Relaxed structures from a DFT study of the reaction O-SiMe3* + ZnEt2 → O-ZnEt* + SiMe3Et (inhibitor's displacement; following O-H* + SiMe3(NMe2) → O-SiMe3* + HNMe2; the grafted Si is bonded to one O of the surface) on α-cristobalite SiO2(101) with 4.9 single silanols per nm²

They can include metastable forms and reference structures, such as a clean host or a free molecule. Learned potentials proposed many of the starting structures, and made any amorphous part.

A slab (C2H20O64Si32Zn), relaxed in r2SCAN+rVV10 with the first 40 atoms held:
119
Lattice="12.8567 0 0 -2.0524 12.6918 0 0 0 27.5" pbc="T T F"
H 7.08 2.814 6
H 3.353 5.987 6
H -0.375 9.16 6
H 8.755 12.333 6
H 1.73 0.184 6.474
H 10.859 3.357 6.474
H 7.132 6.53 6.474
H 3.405 9.703 6.474
O 5.86 1.102 7.332
O 2.133 4.275 7.332
O 11.262 7.448 7.332
O 7.535 10.621 7.332
Si 6.589 2.542 7.355
Si 2.862 5.715 7.355
Si -0.866 8.888 7.355
Si 8.264 12.061 7.355
Si 2.254 0.294 7.843
O 9.266 0.518 7.774
Si 11.383 3.467 7.843
O 5.539 3.691 7.774
Si 7.656 6.64 7.843
O 1.812 6.864 7.774
Si 3.929 9.813 7.843
O 10.942 10.037 7.774
O 0 2.816 7.898
O 9.129 5.989 7.898
O 5.402 9.162 7.898
O 1.675 12.335 7.898
Si 5.232 0.017 8.345
O 2.383 1.84 8.29
Si 1.505 3.19 8.345
O 11.512 5.013 8.29
Si 10.634 6.363 8.345
O 7.785 8.186 8.29
Si 6.907 9.536 8.345
O 4.058 11.358 8.29
O 7.806 2.577 8.414
O 4.078 5.75 8.414
O 0.351 8.923 8.414
O 9.48 12.096 8.414
Si 9.106 1.72 8.851
O 10.407 2.676 8.864
Si 5.377 4.891 8.855
O 6.679 5.847 8.864
Si 1.65 8.068 8.857
O 2.956 9.018 8.863
Si 10.779 11.238 8.853
O -0.776 12.193 8.864
O 5.27 0.655 9.821
O 1.525 3.827 9.827
O 10.65 7.004 9.825
O 6.918 10.166 9.83
O 10.566 10.667 10.348
O 8.921 1.147 10.351
O 5.183 4.314 10.353
O 1.456 7.526 10.369
Si 4.563 0.402 11.244
O 0.047 2.179 11.241
O 9.161 5.362 11.236
O 1.726 11.682 11.203
Si 0.85 3.587 11.268
Si 9.964 6.769 11.26
O 5.457 8.522 11.272
Si 6.245 9.936 11.273
O 3.549 1.622 11.54
O -0.154 4.808 11.599
O 8.958 7.988 11.59
O 5.236 11.157 11.599
Si 9.387 1.376 11.884
Si 5.634 4.517 11.897
Si 1.907 7.74 11.912
Si 11.055 10.875 11.879
O -0.334 10.259 12.099
O 10.85 0.762 12.158
O 9.498 2.943 12.25
O 7.113 3.926 12.156
O 3.375 7.122 12.166
O 5.735 6.084 12.272
O 2.022 9.295 12.329
O -1.685 12.443 12.254
O 5.716 0.437 12.385
Si 12.402 1.132 12.381
O 2.003 3.582 12.405
Si 8.659 4.316 12.377
O 11.118 6.774 12.394
Si 4.927 7.474 12.401
O 7.403 9.967 12.405
Si 1.198 10.699 12.4
Si 3.325 2.701 12.729
Si -0.406 5.925 12.746
Si 8.73 9.103 12.745
Si 5 12.298 12.721
O 8.322 0.597 12.825
O 4.586 3.712 12.833
O 0.849 6.939 12.843
O 9.999 10.1 12.835
O -0.215 1.81 13.845
O 8.898 4.999 13.839
O 1.442 11.447 13.795
O 5.163 8.135 13.872
H 3.243 0.953 14.112
O 3.013 1.896 14.111
H 0.693 1.761 14.176
H 9.806 4.957 14.169
O -0.755 5.196 14.161
H 6.074 8.106 14.196
O 8.383 8.374 14.161
O 4.687 11.59 14.17
H -0.366 4.33 14.324
H 8.764 7.503 14.32
H 5.295 10.9 14.459
Zn 2.565 10.825 15.09
H 3.921 9.205 16.344
C 3.328 10.064 16.674
H 5.005 11.453 16.92
H 2.519 9.655 17.286
C 4.183 11.029 17.5
H 3.597 11.868 17.879
H 4.623 10.525 18.365

A slab (C2H20O64Si32Zn), relaxed in r2SCAN+rVV10 with the first 40 atoms held:
119
Lattice="12.8567 0 0 -2.0524 12.6918 0 0 0 27.5" pbc="T T F"
H 7.08 2.814 6
H 3.353 5.987 6
H -0.375 9.16 6
H 8.755 12.333 6
H 1.73 0.184 6.474
H 10.859 3.357 6.474
H 7.132 6.53 6.474
H 3.405 9.703 6.474
O 5.86 1.102 7.332
O 2.133 4.275 7.332
O 11.262 7.448 7.332
O 7.535 10.621 7.332
Si 6.589 2.542 7.355
Si 2.862 5.715 7.355
Si -0.866 8.888 7.355
Si 8.264 12.061 7.355
Si 2.254 0.294 7.843
O 9.266 0.518 7.774
Si 11.383 3.467 7.843
O 5.539 3.691 7.774
Si 7.656 6.64 7.843
O 1.812 6.864 7.774
Si 3.929 9.813 7.843
O 10.942 10.037 7.774
O 0 2.816 7.898
O 9.129 5.989 7.898
O 5.402 9.162 7.898
O 1.675 12.335 7.898
Si 5.232 0.017 8.345
O 2.383 1.84 8.29
Si 1.505 3.19 8.345
O 11.512 5.013 8.29
Si 10.634 6.363 8.345
O 7.785 8.186 8.29
Si 6.907 9.536 8.345
O 4.058 11.358 8.29
O 7.806 2.577 8.414
O 4.078 5.75 8.414
O 0.351 8.923 8.414
O 9.48 12.096 8.414
Si 9.107 1.72 8.85
O 10.407 2.677 8.864
Si 5.377 4.89 8.855
O 6.679 5.847 8.864
Si 1.65 8.067 8.858
O 2.956 9.018 8.863
Si 10.779 11.238 8.852
O -0.776 12.193 8.863
O 5.271 0.657 9.82
O 1.526 3.83 9.826
O 10.65 7.006 9.824
O 6.911 10.168 9.831
O 8.926 1.145 10.349
O 10.568 10.667 10.348
O 5.186 4.306 10.35
O 1.457 7.523 10.368
Si 4.563 0.405 11.242
O 0.049 2.184 11.241
O 9.155 5.372 11.235
O 1.727 11.685 11.202
Si 0.851 3.592 11.267
Si 9.964 6.775 11.259
O 5.455 8.53 11.284
Si 6.244 9.944 11.279
O 3.548 1.626 11.54
O -0.153 4.813 11.597
O 8.961 7.998 11.589
O 5.239 11.165 11.614
Si 9.394 1.383 11.881
Si 5.638 4.515 11.893
Si 1.909 7.739 11.911
Si 11.059 10.878 11.878
O -0.331 10.261 12.099
O 10.855 0.767 12.163
O 9.506 2.952 12.235
O 7.116 3.924 12.158
O 3.376 7.118 12.167
O -1.68 12.447 12.249
O 5.738 6.083 12.256
O 2.027 9.295 12.324
O 5.715 0.442 12.383
Si 12.408 1.136 12.381
O 2.005 3.589 12.404
Si 8.661 4.321 12.374
O 11.118 6.777 12.394
Si 4.928 7.471 12.403
O 7.409 9.977 12.404
Si 1.202 10.698 12.398
Si 3.325 2.706 12.728
Si -0.406 5.929 12.745
Si 8.734 9.111 12.745
Si 5.004 12.315 12.728
O 8.327 0.614 12.826
O 4.589 3.713 12.832
O 0.849 6.943 12.845
O 10.004 10.106 12.837
O -0.203 1.81 13.845
O 8.904 4.995 13.838
O 1.452 11.439 13.796
O 5.16 8.108 13.883
H 3.251 0.964 14.121
O 3.007 1.903 14.109
H 0.707 1.768 14.169
H 9.815 4.959 14.162
O -0.756 5.199 14.16
H 6.074 8.109 14.197
O 8.383 8.382 14.16
O 4.689 11.633 14.188
H -0.365 4.334 14.324
H 8.774 7.518 14.329
H 5.356 11.049 14.562
Zn 2.594 10.791 15.062
H 4.084 9.224 16.21
C 3.396 9.982 16.601
H 4.015 10.747 17.081
H 1.83 8.569 17.162
C 2.437 9.355 17.614
H 1.75 10.093 18.033
H 2.979 8.905 18.451

A slab (C2H20O64Si32Zn), relaxed in r2SCAN+rVV10 with the first 40 atoms held:
119
Lattice="12.8567 0 0 -2.0524 12.6918 0 0 0 27.5" pbc="T T F"
H 7.08 2.814 6
H 3.353 5.987 6
H -0.375 9.16 6
H 8.755 12.333 6
H 1.73 0.184 6.474
H 10.859 3.357 6.474
H 7.132 6.53 6.474
H 3.405 9.703 6.474
O 5.86 1.102 7.332
O 2.133 4.275 7.332
O 11.262 7.448 7.332
O 7.535 10.621 7.332
Si 6.589 2.542 7.355
Si 2.862 5.715 7.355
Si -0.866 8.888 7.355
Si 8.264 12.061 7.355
Si 2.254 0.294 7.843
O 9.266 0.518 7.774
Si 11.383 3.467 7.843
O 5.539 3.691 7.774
Si 7.656 6.64 7.843
O 1.812 6.864 7.774
Si 3.929 9.813 7.843
O 10.942 10.037 7.774
O 0 2.816 7.898
O 9.129 5.989 7.898
O 5.402 9.162 7.898
O 1.675 12.335 7.898
Si 5.232 0.017 8.345
O 2.383 1.84 8.29
Si 1.505 3.19 8.345
O 11.512 5.013 8.29
Si 10.634 6.363 8.345
O 7.785 8.186 8.29
Si 6.907 9.536 8.345
O 4.058 11.358 8.29
O 7.806 2.577 8.414
O 4.078 5.75 8.414
O 0.351 8.923 8.414
O 9.48 12.096 8.414
Si 9.106 1.719 8.851
O 10.407 2.675 8.865
Si 5.38 4.895 8.851
O 6.681 5.849 8.863
Si 1.65 8.064 8.854
O 2.953 9.019 8.862
Si 10.779 11.237 8.855
O -0.777 12.194 8.863
O 5.229 0.64 9.841
O 1.521 3.827 9.825
O 10.65 7.003 9.825
O 6.946 10.189 9.815
O 8.91 1.144 10.349
O 1.459 7.471 10.343
O 10.574 10.662 10.348
O 5.206 4.339 10.36
O 0.053 2.166 11.241
O 5.451 8.533 11.196
Si 6.252 9.938 11.239
Si 4.556 0.416 11.292
Si 0.836 3.584 11.26
O 9.199 5.346 11.253
Si 9.98 6.767 11.267
O 1.698 11.714 11.3
O -0.179 4.795 11.589
O 8.959 7.973 11.598
O 5.229 11.151 11.552
O 3.593 1.664 11.656
Si 9.388 1.352 11.882
Si 5.677 4.58 11.89
Si 1.925 7.709 11.878
Si 11.067 10.855 11.883
O 10.855 0.738 12.131
O 3.401 7.096 12.128
O -0.335 10.219 12.108
O 7.133 3.951 12.172
O 2.044 9.27 12.229
O 9.497 2.916 12.263
O 5.798 6.147 12.26
O -1.673 12.426 12.255
O 5.731 0.415 12.427
Si 12.405 1.109 12.371
O 1.99 3.604 12.392
Si 8.689 4.306 12.395
O 11.14 6.788 12.396
Si 4.938 7.51 12.352
O 7.394 9.954 12.382
Si 1.2 10.643 12.442
Si -0.395 5.92 12.738
Si 8.723 9.1 12.741
Si 5.023 12.247 12.718
O 8.33 0.563 12.825
Si 3.348 2.817 12.769
O 4.607 3.826 12.842
O 0.881 6.907 12.826
O 9.991 10.095 12.83
O -0.235 1.791 13.838
O 5.159 8.245 13.797
O 8.936 4.972 13.86
O 1.411 11.228 13.897
H 6.063 8.207 14.143
H 4.853 10.518 14.142
O 4.737 11.48 14.137
H 0.637 1.672 14.232
O 3.039 2.18 14.234
H 9.85 4.949 14.177
O -0.745 5.192 14.155
O 8.352 8.386 14.158
H -0.345 4.332 14.321
H 8.774 7.544 14.363
H 5.999 2.4 14.755
H 3.758 2.039 14.859
Zn 2.5 12.286 14.856
H 7.215 1.237 15.249
C 6.342 1.791 15.597
C 5.263 0.843 16.137
H 6.688 2.482 16.371
H 4.455 1.408 16.619
H 5.684 0.233 16.942

A molecule (C5H14Si), relaxed in r2SCAN+rVV10:
20
C5H14Si
Si -0.271 -0.182 -0.368
C -1.299 -1.166 0.852
H -1.434 -0.628 1.792
H -2.292 -1.375 0.448
H -0.83 -2.125 1.084
C -1.083 1.481 -0.66
H -2.101 1.36 -1.037
H -0.527 2.07 -1.394
H -1.142 2.069 0.258
C -0.158 -1.115 -1.988
H -1.146 -1.268 -2.429
H 0.296 -2.099 -1.85
H 0.447 -0.571 -2.717
C 1.514 0.801 1.663
C 1.461 0.069 0.319
H 0.959 0.26 2.433
H 2.538 0.919 2.024
H 1.078 1.799 1.59
H 2.05 0.615 -0.427
H 1.94 -0.913 0.41
